Relaxed structures from a DFT study of interstitial N at the coincidence interface of NiAl(110) with O-terminated α-quartz SiO2(0001)

They can include metastable forms and reference structures, such as a clean host or a free molecule. Learned potentials proposed many of the starting structures, and made any amorphous part.

A periodic cell (Al92NNi92O96Si40), relaxed in r2SCAN with the first 54 atoms held:
321
Lattice="8.5906 0 0 0 20.2483 0 -0.2055 -1.1179 22.9978" pbc="T T T"
Al 0.323 1.729 0.011
Al 5.979 9.548 0.025
Al 0.394 13.598 -0.001
Ni 4.376 11.595 0.145
Ni 4.623 15.631 0.084
Ni 7.573 15.771 0.084
Al 6.074 5.73 0.183
Ni 1.766 19.882 0.2
Ni 4.412 19.917 0.238
Ni 7.407 20.069 0.189
Ni 7.306 3.6 0.286
Ni 2.131 4.267 0.263
Ni 1.568 7.398 0.301
Ni 7.726 11.599 0.334
Ni 4.506 3.777 0.377
Ni 7.671 7.635 0.387
Ni 3.167 9.546 0.438
Ni 1.755 11.624 0.533
O 2.204 10.683 20.132
Si 1.721 12.199 20.113
Si 6.151 -0.818 20.418
Si 1.805 7.101 20.401
Si 5.924 9.851 20.381
Si 6.051 14.707 20.443
Si 1.688 17.089 20.406
Si 5.831 4.633 20.533
Si 1.35 2.234 20.606
O 5.475 0.411 21.19
O 1.165 8.38 21.202
O 6.087 8.532 21.294
O 2.344 15.921 21.348
O 1.01 3.581 21.419
O 5.422 11.062 21.354
O 6.557 13.489 21.383
O 5.229 15.69 21.448
O 6.41 18.176 21.432
O 2.326 6.003 21.451
Al 2.36 9.73 21.535
O 0.728 17.831 21.503
O 6.87 3.853 21.569
O 1.46 12.817 21.64
O 1.416 0.973 21.668
O 4.889 5.296 21.715
Al -0.101 4.444 22.546
Al 3.287 5 22.596
Al 5.874 12.322 22.563
Al 5.809 16.915 22.613
Al 5.644 0.659 22.918
Al 0.334 8.46 22.94
Al 3.006 16.685 22.894
Al 0.069 16.781 22.876
Al 2.833 0.674 22.972
Al 2.891 12.56 22.989
Ni 1.487 14.754 22.977
Ni 4.698 13.731 1.818
Ni 4.659 17.791 1.837
Ni 7.373 17.814 1.77
Ni 7.422 13.738 1.911
Al 3.174 15.742 1.943
Ni 1.735 17.766 1.901
Ni 7.423 1.646 2.009
Al 0.361 3.651 2.037
Al 0.325 15.734 1.97
Al 6.055 15.761 1.98
Al 0.268 19.819 2.047
Ni 1.719 1.553 2.064
Ni 4.564 1.607 2.077
Ni 7.553 5.647 2.063
Ni 4.494 5.669 2.064
Al 6.006 7.646 2.081
Al 3.197 7.732 2.055
Ni 7.474 9.661 2.058
Al 6.044 11.709 2.063
Ni 1.754 13.702 2.099
Al 3.123 19.81 2.124
Al 6.001 19.861 2.062
Al 6.001 3.655 2.203
Ni 1.762 5.702 2.181
Ni 4.723 9.705 2.189
Al 3.27 11.685 2.248
Al 3.112 3.589 2.251
Al 0.364 7.695 2.267
Ni 1.685 9.719 2.315
Al 0.275 11.716 2.317
Al 0.267 17.764 3.92
Al 3.183 17.766 3.942
Al 6.027 13.748 4.034
Ni 1.749 15.741 3.957
Ni 7.453 15.745 4.008
Ni 4.615 15.762 3.992
Al 6.036 17.783 3.964
Al 0.279 1.59 4.096
Al 3.137 1.577 4.14
Al 6.033 1.588 4.111
Ni 7.49 3.616 4.121
Al 0.309 5.64 4.14
Al 6.031 5.627 4.106
Ni 4.613 7.641 4.08
Ni 7.425 7.638 4.109
Al 0.291 13.745 4.106
Al 3.213 13.739 4.075
Ni 1.685 19.807 4.079
Ni 4.597 19.797 4.063
Ni 7.456 19.806 4.063
Ni 1.679 3.615 4.181
Ni 4.588 3.603 4.167
Al 3.159 5.638 4.161
Ni 1.791 7.683 4.165
Al 0.248 9.695 4.209
Al 3.23 9.69 4.191
Al 6.06 9.68 4.166
Ni 1.766 11.701 4.23
Ni 4.671 11.71 4.216
Ni 7.404 11.743 4.221
Ni 1.719 17.789 5.886
Al 0.353 15.744 6.044
Al 3.133 15.752 6.037
Al 6.029 15.763 6.048
Ni 4.57 17.794 6.005
Ni 7.487 17.756 5.986
Ni 4.606 1.6 6.143
Ni 4.613 5.59 6.14
Ni 7.478 5.628 6.143
Al 0.279 7.667 6.148
Al 3.211 7.657 6.135
Ni 1.724 9.701 6.133
Ni 1.758 13.708 6.141
Ni 4.619 13.753 6.133
Al 0.292 19.803 6.114
Al 3.133 19.819 6.083
Al 6.03 19.803 6.081
Ni 1.677 1.583 6.193
Ni 7.474 1.568 6.178
Al 0.295 3.615 6.215
Al 3.121 3.603 6.165
Al 6.063 3.59 6.18
Ni 1.705 5.661 6.169
Al 6.024 7.641 6.162
Ni 4.668 9.685 6.235
Ni 7.413 9.69 6.218
Al 0.273 11.725 6.229
Al 3.208 11.717 6.202
Ni 7.446 13.756 6.153
Al 6.046 11.736 6.272
Ni 4.493 15.786 8.029
Ni 7.577 15.756 8.027
Al 0.356 17.765 7.958
Al 3.081 17.79 7.958
Al 6.029 17.76 7.973
Al 3.153 1.571 8.111
Al 3.155 5.625 8.123
Al 6.067 5.623 8.107
Ni 1.78 7.657 8.056
Al 0.313 9.694 8.107
Al 3.126 9.691 8.076
Al 0.348 13.732 8.143
Ni 4.547 19.78 8.061
Ni 7.467 19.784 8.133
Al 6.04 1.523 8.161
Al 0.274 1.571 8.243
Ni 4.54 3.601 8.15
Al 0.276 5.671 8.235
Ni 4.582 7.66 8.181
Ni 7.423 7.658 8.172
Ni 1.77 11.75 8.22
Al 3.213 13.726 8.179
Al 5.954 13.808 8.241
Ni 1.719 19.83 8.227
Ni 1.718 3.597 8.28
Ni 7.539 3.609 8.281
Al 6.046 9.705 8.331
Ni 4.614 11.697 8.269
Ni 1.781 15.701 8.291
Ni 7.377 11.763 8.401
Ni 6.075 15.838 9.848
Ni 4.54 17.746 9.771
Ni 7.479 17.823 9.797
Ni 7.506 13.828 9.936
Ni 4.564 1.569 10.005
Ni 1.8 5.521 10.008
Ni 4.645 5.71 9.969
Ni 4.248 9.566 10.042
Ni 1.714 9.695 9.996
Ni 1.686 17.804 9.956
Ni 1.83 1.565 10.059
Al 5.965 3.607 10.085
Ni 0.437 7.526 10.06
Ni 7.831 9.51 10.111
Ni 1.784 13.659 10.092
Ni 7.371 1.64 10.154
Ni 7.342 5.66 10.156
Al 6.027 7.707 10.244
Ni 5.923 19.716 10.175
Al 0.128 -0.396 10.344
Al 3.198 11.677 10.318
Al 3.306 15.784 10.35
Al 0.248 15.86 10.315
Al 3.3 -0.509 10.449
Al 2.967 7.573 10.442
Al 0.307 11.751 10.358
Al 3.257 3.62 10.508
Al 0.372 3.566 10.606
N 6.009 9.573 10.62
Al 6.073 11.488 10.709
O 4.58 12.267 11.624
O 3.203 14.497 11.641
Al 6.012 17.502 11.663
O 7.635 11.561 11.811
O 0.212 15.332 12.02
Al 5.54 0.892 12.097
Al 0.901 8.146 12.206
Al 1.37 18.358 12.178
O 0.326 -0.433 12.317
O 3.63 4.135 12.268
O 0.63 4.208 12.29
Al 5.264 5.405 12.286
O 7.068 5.634 12.308
O 2.714 7.997 12.333
O 2.923 19.204 12.532
O 7.127 1.442 12.621
Si 3.982 13.461 12.641
O 4.623 17.168 12.699
O 7.243 17.365 12.892
O 4.972 6.903 13.088
O 0.398 9.523 13.101
O 4.489 1.738 13.191
Si 8.354 5.215 13.174
Si 8.117 10.85 13.233
Si 8.223 16.17 13.236
Si 8.29 0.658 13.377
Si 4.034 18.434 13.436
Si 4.018 3.192 13.533
Si 3.804 7.85 13.547
O 5.17 14.234 13.455
O 0.617 6.628 13.704
O 2.983 12.698 13.705
O 1.003 17.229 13.679
O 5.247 19.523 13.725
O 0.806 1.695 13.927
O 5.288 4.226 13.949
O 0.403 12.018 13.94
O 4.397 9.282 14.021
O 6.759 10.476 14.007
O 7.581 15.172 14.348
O 7.802 4.591 14.585
O 7.657 -0.152 14.651
O 2.928 3.102 14.717
Si 1.804 12.194 14.729
O 3.005 7.152 14.772
Si 6.102 14.583 14.755
O 3.301 17.949 14.803
Si 5.693 9.684 14.905
Si 6.165 -0.579 15.093
Si 1.826 17.397 15.135
Si 1.731 2.107 15.181
Si 6.329 4.419 15.222
Si 1.464 6.94 15.156
O 2.075 10.776 15.483
O 6.306 8.341 15.589
O 6.252 13.194 15.56
O 5.445 15.696 15.744
O 1.739 15.927 15.707
O 2.224 0.709 15.823
O 0.964 8.324 15.827
O 6.143 18.262 15.844
O 1.607 13.315 15.874
O 5.471 0.565 15.984
O 5.867 5.732 16.021
O 6.215 3.1 16.114
O 1.396 5.661 16.121
O 5.268 10.726 16.052
O 1.148 18.498 16.081
O 0.968 2.983 16.311
Si 1.551 9.674 16.561
Si 6.071 7.191 16.701
Si 5.719 12.144 16.67
Si 1.599 14.676 16.717
Si 5.758 16.957 16.72
Si 1.71 -0.425 16.854
Si 5.676 1.83 16.957
Si 1.232 4.372 17.096
O 4.381 12.684 17.383
O 2.819 9.26 17.463
O 0.351 10.271 17.474
O 0.211 14.782 17.539
O 4.255 2.208 17.63
O 7.395 7.085 17.631
O 4.767 7.511 17.587
O 4.412 17.221 17.588
O 0.464 0.131 17.691
O 6.912 11.949 17.72
O 2.885 14.789 17.68
O 7.054 16.714 17.658
O 2.983 -0.81 17.752
O -0.124 4.644 17.947
O 2.571 4.222 18.026
O 6.761 1.448 18.067
Si 3.865 8.544 18.45
Si 8.049 11.14 18.516
Si 3.84 13.75 18.455
Si 8.143 15.894 18.522
Si 3.875 18.387 18.589
Si 3.6 3.175 18.745
Si 7.95 5.994 18.686
Si 8.039 0.767 18.76
O 0.799 16.758 19.089
O 4.816 9.605 19.204
O 0.373 12.281 19.233
O 5.115 14.418 19.161
O 5.21 19.063 19.156
O 0.651 6.566 19.432
O 0.182 1.963 19.545
O 4.846 3.886 19.506
O 3.057 7.679 19.56
O 7.333 10.207 19.628
O 2.93 13.098 19.59
O 6.738 5.654 19.695
O 7.588 -0.394 19.778
O 2.768 2.321 19.832
O 7.417 15.316 19.831
O 2.965 17.898 19.825

A periodic cell (Al92NNi92O96Si40), relaxed in r2SCAN with the first 54 atoms held:
321
Lattice="8.5906 0 0 0 20.2483 0 -0.2055 -1.1179 22.9978" pbc="T T T"
Al 0.323 1.729 0.011
Al 5.979 9.548 0.025
Al 0.394 13.598 -0.001
Ni 4.376 11.595 0.145
Ni 4.623 15.631 0.084
Ni 7.573 15.771 0.084
Al 6.074 5.73 0.183
Ni 1.766 19.882 0.2
Ni 4.412 19.917 0.238
Ni 7.407 20.069 0.189
Ni 7.306 3.6 0.286
Ni 2.131 4.267 0.263
Ni 1.568 7.398 0.301
Ni 7.726 11.599 0.334
Ni 4.506 3.777 0.377
Ni 7.671 7.635 0.387
Ni 3.167 9.546 0.438
Ni 1.755 11.624 0.533
O 2.204 10.683 20.132
Si 1.721 12.199 20.113
Si 6.151 -0.818 20.418
Si 1.805 7.101 20.401
Si 5.924 9.851 20.381
Si 6.051 14.707 20.443
Si 1.688 17.089 20.406
Si 5.831 4.633 20.533
Si 1.35 2.234 20.606
O 5.475 0.411 21.19
O 1.165 8.38 21.202
O 6.087 8.532 21.294
O 2.344 15.921 21.348
O 1.01 3.581 21.419
O 5.422 11.062 21.354
O 6.557 13.489 21.383
O 5.229 15.69 21.448
O 6.41 18.176 21.432
O 2.326 6.003 21.451
Al 2.36 9.73 21.535
O 0.728 17.831 21.503
O 6.87 3.853 21.569
O 1.46 12.817 21.64
O 1.416 0.973 21.668
O 4.889 5.296 21.715
Al -0.101 4.444 22.546
Al 3.287 5 22.596
Al 5.874 12.322 22.563
Al 5.809 16.915 22.613
Al 5.644 0.659 22.918
Al 0.334 8.46 22.94
Al 3.006 16.685 22.894
Al 0.069 16.781 22.876
Al 2.833 0.674 22.972
Al 2.891 12.56 22.989
Ni 1.487 14.754 22.977
Ni 4.699 13.751 1.834
Ni 4.663 17.81 1.827
Ni 7.376 17.832 1.763
Ni 7.428 13.754 1.931
Al 3.177 15.763 1.941
Ni 1.738 17.786 1.896
Ni 1.727 1.588 2.04
Ni 4.562 1.635 2.047
Ni 7.422 1.674 1.987
Al 0.368 3.685 2.017
Al 0.327 15.755 1.967
Al 6.061 15.779 1.972
Al 0.274 19.846 2.022
Al 6.001 19.89 2.034
Ni 4.494 5.698 2.064
Ni 7.561 5.683 2.067
Al 6.007 7.675 2.081
Al 3.197 7.762 2.061
Ni 7.481 9.684 2.052
Al 6.05 11.735 2.079
Ni 1.758 13.728 2.102
Al 3.121 19.838 2.103
Al 3.117 3.63 2.243
Al 6.003 3.699 2.193
Ni 1.765 5.729 2.178
Ni 4.72 9.738 2.189
Al 0.379 7.741 2.264
Ni 1.703 9.762 2.326
Al 3.271 11.726 2.26
Al 0.283 11.75 2.325
Al 0.27 17.811 3.897
Al 3.185 17.812 3.922
Al 6.045 17.835 3.929
Al 0.288 1.65 4.04
Ni 1.748 15.791 3.953
Ni 4.635 15.821 3.974
Ni 7.454 15.803 4
Ni 1.686 19.844 4.038
Ni 4.603 19.852 4.011
Ni 7.46 19.873 4.007
Al 3.144 1.636 4.093
Al 6.031 1.658 4.063
Ni 7.503 3.678 4.088
Al 0.323 5.705 4.141
Al 6.037 5.696 4.099
Ni 4.612 7.706 4.083
Ni 7.446 7.704 4.105
Al 0.291 13.8 4.125
Al 3.23 13.796 4.092
Al 6.039 13.802 4.076
Ni 1.688 3.665 4.164
Ni 4.588 3.676 4.151
Al 3.164 5.708 4.159
Ni 1.801 7.743 4.171
Al 6.069 9.748 4.161
Al 0.29 9.762 4.222
Al 3.221 9.76 4.213
Ni 4.674 11.775 4.236
Ni 7.427 11.802 4.242
Ni 1.773 11.78 4.258
Ni 7.483 17.847 5.937
Ni 1.709 17.863 5.879
Ni 4.602 17.888 5.939
Al 0.335 15.826 6.037
Al 3.163 15.837 5.998
Al 0.279 19.902 6.036
Al 3.151 19.918 6.006
Al 6.05 19.907 6.003
Ni 1.684 1.674 6.114
Ni 4.607 1.712 6.077
Ni 7.49 1.69 6.088
Al 3.123 3.715 6.143
Al 6.071 3.715 6.133
Ni 4.609 5.708 6.15
Ni 7.494 5.746 6.139
Al 6.033 7.746 6.131
Al 6.044 15.835 6.072
Al 0.312 3.731 6.177
Ni 1.722 5.772 6.179
Al 0.315 7.778 6.159
Al 3.204 7.766 6.159
Ni 1.747 9.818 6.233
Ni 4.648 9.787 6.235
Ni 7.462 9.781 6.175
Al 3.214 11.815 6.24
Ni 1.769 13.796 6.151
Ni 4.627 13.835 6.208
Ni 7.477 13.844 6.238
Al 0.296 11.823 6.276
Al 6.063 11.842 6.279
Al 0.336 17.924 7.922
Al 3.102 17.942 7.859
Al 6.036 17.872 7.901
Ni 4.608 -0.326 7.95
Al 3.149 1.715 8.038
Al 6.052 1.67 8.033
Ni 4.456 15.925 8.03
Ni 1.707 -0.256 8.058
Ni 7.459 -0.322 8.061
Al 0.285 1.709 8.145
Ni 4.555 3.735 8.098
Al 3.156 5.755 8.148
Al 6.092 5.751 8.104
Ni 1.79 7.804 8.133
Ni 7.444 7.812 8.123
Ni 1.769 15.887 8.073
Ni 7.647 15.896 8.117
Ni 7.545 3.742 8.198
Al 0.285 5.807 8.211
Ni 4.614 7.765 8.161
Al 0.29 9.819 8.213
Al 3.197 9.794 8.202
Al 6.08 9.833 8.189
Al 0.397 13.869 8.234
Al 3.211 13.873 8.241
Ni 1.719 3.746 8.273
Ni 1.807 11.847 8.29
Ni 4.633 11.834 8.301
Al 5.995 13.98 8.337
Ni 7.401 11.946 8.422
Ni 4.526 17.898 9.668
Ni 7.428 17.959 9.736
Ni 5.995 16.013 9.843
Ni 1.738 18.264 9.808
Ni 4.624 1.77 9.874
Ni 1.785 1.691 9.988
Ni 7.363 1.759 10
Al 5.998 3.736 10.033
Ni 1.744 5.736 10.027
Ni 4.671 5.801 9.959
Ni 4.675 9.718 10.034
Ni 5.929 -0.403 10.129
Al 3.354 -0.237 10.091
Ni 7.433 5.689 10.143
Ni 0.316 7.716 10.053
Ni 7.455 9.702 10.107
Ni 1.726 9.782 10.066
Ni 7.565 13.946 10.108
Al 6.102 7.748 10.227
Ni 1.851 13.723 10.187
Al 0.346 16.029 10.349
Al 0.058 -0.226 10.357
Al 3.242 3.774 10.446
Al 3.131 7.751 10.423
Al 3.253 11.673 10.37
Al 0.326 11.833 10.362
Al 0.381 3.651 10.61
Al 6.043 11.821 10.586
Al 3.414 16.24 11.139
N 1.714 16.996 11.204
Al 5.92 17.761 11.629
O 7.621 11.295 11.705
O 4.557 12.371 11.67
O 3.109 14.553 11.756
Al 5.616 1.12 11.911
O 8.303 15.241 11.867
O 3.626 4.13 12.241
Al 0.912 7.984 12.221
O 0.156 -0.512 12.285
O 0.619 4.149 12.339
Al 5.239 5.373 12.283
O 7.046 5.564 12.312
O 2.739 7.947 12.304
Al 1.235 18.303 12.381
O 4.345 17.173 12.471
Si 3.887 13.476 12.715
O 7.07 1.466 12.794
O 6.969 17.291 12.939
O 4.422 1.67 13.05
O 0.415 9.379 13.1
O 2.591 19.09 13.102
Si 8.316 5.148 13.2
O 4.954 6.812 13.172
Si 8.109 10.687 13.183
Si 7.962 16.078 13.199
Si 8.192 0.555 13.437
Si 3.984 3.12 13.474
Si 3.794 7.797 13.553
O 5.02 14.28 13.555
Si 3.815 18.219 13.616
O 0.601 6.569 13.702
O 2.907 12.652 13.736
O 0.36 11.908 13.85
O 0.724 17.052 13.759
O 5.266 4.12 13.937
O 5.083 19.171 13.921
O 0.77 1.51 13.999
O 4.39 9.231 14.009
O 6.762 10.367 13.994
O 7.462 15.053 14.345
O 7.553 -0.344 14.642
O 7.759 4.562 14.619
O 2.892 3.011 14.651
Si 1.717 12.099 14.715
O 2.957 7.147 14.775
Si 6.008 14.505 14.829
O 3.23 17.316 14.84
Si 5.693 9.587 14.898
Si 6.073 -0.73 15.165
Si 1.726 2.016 15.186
Si 6.277 4.344 15.225
Si 1.431 6.887 15.17
Si 1.645 17.186 15.163
O 2.016 10.682 15.453
O 6.29 8.23 15.56
O 6.151 13.082 15.557
O 2.289 0.682 15.89
O 0.917 8.248 15.872
O 1.462 13.187 15.881
O 5.429 15.608 15.859
O 1.352 15.817 15.881
O 5.421 0.511 15.956
O 5.788 5.643 16.037
O 1.171 18.485 15.97
O 6.197 3.032 16.125
O 1.392 5.59 16.108
O 5.282 10.604 16.073
O 6.116 18.207 16.074
O 0.965 2.923 16.298
Si 1.54 9.598 16.571
Si 6.054 7.102 16.694
Si 5.707 12.025 16.695
Si 1.768 -0.516 16.831
Si 1.515 14.507 16.788
Si 5.787 16.837 16.852
Si 5.691 1.741 16.952
Si 1.246 4.303 17.089
O 2.839 9.207 17.436
O 0.378 10.207 17.515
O 4.395 12.526 17.478
O 2.931 14.656 17.548
O 7.404 6.987 17.584
O 4.789 7.472 17.617
O 7.16 16.552 17.645
O 3.065 19.246 17.635
O 4.307 2.115 17.699
O 6.951 11.883 17.688
O 0.572 0.003 17.765
O 0.249 14.534 17.79
O 4.496 17.034 17.812
O 6.847 1.333 17.979
O 2.61 4.152 17.983
O -0.079 4.583 17.985
Si 3.863 13.692 18.446
Si 3.882 8.521 18.451
Si 8.067 11.094 18.527
Si 8.201 15.786 18.592
Si 3.911 18.309 18.629
Si 7.973 5.949 18.681
Si 8.101 0.699 18.752
Si 3.628 3.13 18.752
O 5.141 14.384 19.143
O 0.854 16.702 19.076
O 4.821 9.6 19.197
O 5.214 19.075 19.154
O 0.363 12.242 19.255
O 0.66 6.569 19.417
O 0.206 1.933 19.523
O 4.856 3.882 19.503
O 3.064 7.681 19.572
O 7.339 10.18 19.64
O 2.905 13.135 19.595
O 6.758 5.639 19.698
O 7.602 -0.413 19.8
O 2.781 2.32 19.858
O 7.427 15.361 19.925
O 2.951 17.947 19.87

A slab (Al92NNi92O96Si40, net moment 1.9 μB), relaxed in r2SCAN with the first 54 atoms held:
321
Lattice="8.5906 0 0 0 20.2483 0 0 0 36.5" pbc="T T F"
Si 1.721 12.199 15.049
O 2.204 10.683 15.067
Si 1.805 7.101 15.336
Si 5.924 9.851 15.316
Si 1.688 17.089 15.341
Si 6.051 14.707 15.378
Si 6.151 19.43 15.353
Si 1.35 2.234 15.541
Si 5.831 4.633 15.468
O 5.475 0.411 16.125
O 1.165 8.38 16.137
O 6.087 8.532 16.229
O 5.422 11.062 16.289
O 6.557 13.489 16.318
O 2.344 15.921 16.283
O 1.01 3.581 16.354
O 2.326 6.003 16.386
O 5.229 15.69 16.383
O 0.728 17.831 16.438
O 6.41 18.176 16.367
O 6.87 3.853 16.504
Al 2.36 9.73 16.47
O 1.416 0.973 16.603
O 4.889 5.296 16.65
O 1.46 12.817 16.575
Al 8.49 4.444 17.481
Al 3.287 5 17.531
Al 5.874 12.322 17.498
Al 5.809 16.915 17.548
Al 3.006 16.685 17.829
Al 0.069 16.781 17.811
Al 0.117 0.612 17.944
Al 2.833 0.674 17.907
Al 5.644 0.659 17.853
Al 0.334 8.46 17.875
Al 0.188 12.48 17.932
Al 2.891 12.56 17.924
Ni 1.487 14.754 17.912
Al 5.774 8.43 17.958
Ni 4.417 14.513 18.017
Ni 7.367 14.653 18.017
Al 5.869 4.613 18.116
Ni 4.17 10.477 18.078
Ni 1.561 18.764 18.133
Ni 7.201 18.951 18.122
Ni 7.101 2.482 18.219
Ni 1.925 3.15 18.195
Ni 1.363 6.28 18.234
Ni 4.206 18.799 18.171
Ni 4.3 2.659 18.31
Ni 7.466 6.517 18.319
Ni 7.521 10.481 18.267
Ni 2.962 8.428 18.371
Ni 1.549 10.507 18.466
O 3.62 18.617 6.502
O 4.514 12.818 6.594
O 8.094 16.003 6.606
O 0.29 10.149 6.72
O 0.008 0.393 6.843
O 4.614 2.854 6.846
O 8.557 5.292 6.849
O 4.348 7.269 6.87
O 5.251 11.877 7.678
O 0.922 4.362 7.765
O 5.014 16.923 7.788
O 0.912 19.725 7.817
O 5.273 1.83 7.907
O 0.965 9.304 7.917
Si 3.85 18.121 8.015
O 5.217 6.63 8.069
Si 4.05 12.87 8.143
Si 7.527 16.323 8.05
Si 8.335 10.337 8.232
O 6.293 17.475 8.169
Si 8.288 0.368 8.43
Si 4.067 2.82 8.366
Si 8.296 5.2 8.44
Si 3.971 7.627 8.402
O 2.629 12.288 8.579
O 6.916 9.771 8.678
O 6.963 14.954 8.744
O 2.581 17.401 8.698
O 2.621 2.279 8.757
O 7.056 4.423 9.072
O 2.669 7.04 9.105
O 4.365 9.041 9.066
O 0.115 11.644 9.105
O 4.423 14.1 9.107
O 8.554 17.045 9.089
O 4.404 19.228 9.069
O 7.017 19.918 9.059
O 0.129 1.6 9.385
O 4.447 3.979 9.425
O 0.092 6.423 9.421
Si 5.734 9.573 9.749
Si 1.529 12.128 9.747
Si 5.807 14.618 9.796
Si 1.383 17.335 9.763
Si 5.695 19.638 9.93
Si 1.565 2.074 9.953
Si 5.846 4.386 10.13
Si 1.427 6.998 10.13
O 5.403 10.953 10.513
O 1.347 13.518 10.525
O 1.288 18.725 10.61
O 5.352 0.792 10.682
O 1.101 8.476 10.689
O 5.47 15.914 10.69
O 1.327 3.461 10.762
O 5.669 5.838 10.816
O 6.234 8.461 10.814
O 2.007 10.986 10.789
O 6.306 13.433 10.781
O 1.713 16.149 10.815
O 2.147 0.959 10.963
O 5.999 18.516 11.059
O 6.157 3.275 11.268
O 1.823 5.999 11.356
Si 1.655 9.666 11.635
Si 5.829 12.111 11.556
Si 1.589 14.736 11.551
Si 6.063 7.13 11.69
Si 5.787 17.074 11.747
Si 1.778 19.814 11.689
Si 5.725 1.824 11.849
Si 1.515 4.524 11.953
O 3.014 9.156 12.33
O 2.978 14.537 12.371
O 7.461 6.893 12.469
O 7.064 11.631 12.46
O 4.531 12.421 12.476
O 0.285 14.746 12.534
O 3.07 19.316 12.512
O 7.15 16.767 12.577
O 4.382 2.006 12.743
O 0.518 10.004 12.728
O 4.487 17.105 12.73
O 0.581 20.116 12.73
O 6.929 1.279 12.766
O 0.125 4.592 12.814
O 4.872 7.339 12.763
O 2.749 4.113 12.926
Si 3.886 13.626 13.338
Si 3.948 8.472 13.431
Si 8.174 15.881 13.443
Si 8.122 11.023 13.493
Si 3.876 18.369 13.533
Si 8.121 0.66 13.641
Si 8.047 5.869 13.561
Si 3.683 3.058 13.719
O 0.822 16.733 14.042
O 4.851 9.607 14.132
O 5.102 14.36 14.113
O 5.176 19.108 14.118
O 0.358 12.251 14.18
O 0.23 1.899 14.435
O 0.664 6.548 14.374
O 4.873 3.826 14.5
O 2.901 13.115 14.5
O 6.825 5.526 14.576
O 3.068 7.731 14.569
O 7.354 10.218 14.66
O 7.588 19.859 14.744
O 2.796 2.309 14.84
O 7.402 15.331 14.755
O 2.925 17.975 14.787
Ni 7.175 16.69 19.713
Ni 4.483 12.613 19.764
Ni 7.213 12.616 19.829
Ni 1.526 16.649 19.844
Ni 4.453 16.68 19.776
Ni 7.223 0.535 19.928
Al 0.118 14.621 19.905
Al 2.967 14.635 19.876
Al 5.848 14.645 19.906
Ni 1.515 0.441 19.989
Ni 4.362 0.496 19.994
Al 0.158 2.543 19.965
Ni 7.34 4.532 20.025
Ni 4.302 4.556 20.021
Al 5.811 6.529 20.039
Al 2.99 6.612 20.008
Ni 7.272 8.546 19.998
Al 5.838 10.589 19.983
Ni 1.551 12.593 20.022
Al 0.062 18.7 19.978
Al 5.801 18.745 19.984
Al 5.797 2.549 20.133
Ni 1.559 4.578 20.143
Ni 4.518 8.581 20.129
Al 2.918 18.693 20.052
Al 2.915 2.483 20.18
Al 0.158 6.571 20.217
Ni 1.48 8.594 20.245
Al 0.075 10.597 20.239
Al 3.061 10.56 20.169
Ni 1.544 14.636 21.893
Ni 7.24 14.646 21.93
Ni 4.413 14.664 21.91
Al 0.064 16.655 21.891
Al 2.976 16.656 21.893
Al 5.835 16.674 21.903
Al 0.079 0.481 22.01
Al 2.945 0.468 22.046
Al 5.83 0.481 22.024
Ni 7.286 2.506 22.036
Al 0.078 12.639 22.018
Al 3.017 12.635 21.999
Al 5.818 12.637 21.957
Ni 1.478 18.685 21.996
Ni 4.41 18.686 21.979
Ni 7.248 18.7 21.991
Ni 1.486 2.502 22.098
Ni 4.392 2.502 22.099
Al 0.104 4.531 22.12
Al 2.969 4.533 22.129
Al 5.832 4.524 22.076
Ni 4.41 6.543 22.054
Ni 7.232 6.534 22.09
Ni 1.589 6.559 22.139
Al 2.999 8.571 22.132
Al 5.864 8.566 22.105
Ni 1.571 10.607 22.134
Ni 4.454 10.6 22.113
Ni 7.202 10.624 22.114
Al 0.077 8.574 22.156
Ni 1.534 16.662 23.893
Ni 4.407 0.478 24.048
Ni 1.555 12.612 24.034
Al 0.104 14.642 23.956
Al 2.957 14.644 23.96
Al 5.817 14.654 23.964
Ni 4.396 16.677 23.96
Ni 7.236 16.663 23.986
Al 0.09 18.696 24.003
Al 2.943 18.698 23.954
Al 5.826 18.69 24.002
Ni 1.517 0.5 24.063
Ni 7.254 0.463 24.069
Al 0.085 2.512 24.115
Al 2.962 2.506 24.105
Al 5.849 2.488 24.106
Ni 4.426 4.505 24.142
Al 2.999 6.544 24.149
Al 5.824 6.542 24.14
Al 0.101 6.551 24.127
Ni 4.419 8.568 24.129
Ni 7.261 8.577 24.149
Al 0.095 10.603 24.1
Al 2.985 10.601 24.109
Al 5.834 10.609 24.131
Ni 4.415 12.623 24.095
Ni 7.219 12.628 24.05
Ni 1.53 4.544 24.155
Ni 7.254 4.534 24.161
Ni 1.539 8.577 24.16
Ni 7.277 14.667 25.948
Al 0.177 16.666 25.913
Ni 4.302 18.678 25.908
Al 0.087 12.628 26.004
Ni 1.522 14.627 26.023
Ni 4.35 14.676 25.954
Al 2.909 16.663 25.966
Ni 7.28 18.648 25.998
Ni 1.576 18.726 25.987
Al 5.833 0.391 26.12
Al 0.1 0.483 26.079
Al 2.991 0.489 26.071
Ni 1.541 2.499 26.114
Ni 4.423 2.486 26.125
Ni 7.252 2.467 26.145
Ni 1.566 6.559 26.127
Ni 7.249 6.554 26.134
Al 2.989 8.585 26.137
Al 5.819 8.582 26.141
Ni 1.526 10.599 26.104
Ni 4.404 10.612 26.095
Ni 7.26 10.611 26.11
Al 2.988 12.62 26.117
Al 5.768 16.67 26.072
Al 0.109 4.539 26.188
Al 2.979 4.515 26.153
Al 5.833 4.52 26.192
Ni 4.402 6.551 26.203
Al 0.104 8.55 26.183
Al 5.773 12.707 26.216
Ni 7.421 16.717 27.793
Ni 1.466 12.655 27.939
Ni 4.2 16.562 27.949
Ni 5.658 18.585 27.909
Al 0.192 18.771 27.945
Ni 1.613 0.473 27.987
Ni 4.401 0.466 28.035
Ni 7.346 12.61 27.954
Ni 5.895 14.766 27.975
Ni 7.273 0.428 28.1
Ni 1.569 4.467 28.072
Ni 0.121 6.464 28.105
Ni 1.574 8.633 28.089
Ni 7.242 8.649 28.09
Ni 4.384 8.661 28.073
Al 0.017 14.623 28.11
Al 2.994 14.557 28.085
Ni 1.49 16.66 28.055
Al 3.056 18.665 28.135
Al 0.123 2.447 28.221
Al 5.84 2.434 28.184
Al 2.995 2.485 28.237
Ni 7.27 4.468 28.165
Ni 4.373 4.571 28.173
Al 5.911 6.641 28.223
Al 5.841 10.646 28.158
Al 0.115 10.653 28.221
Al 2.949 10.681 28.166
Al 2.877 6.576 28.269
Al 5.836 16.656 29.594
Al 0.104 7.99 29.789
Al 6.784 19.148 29.822
Al 0.006 16.874 29.886
Al 5.837 4.539 30
N 7.08 17.532 30.684
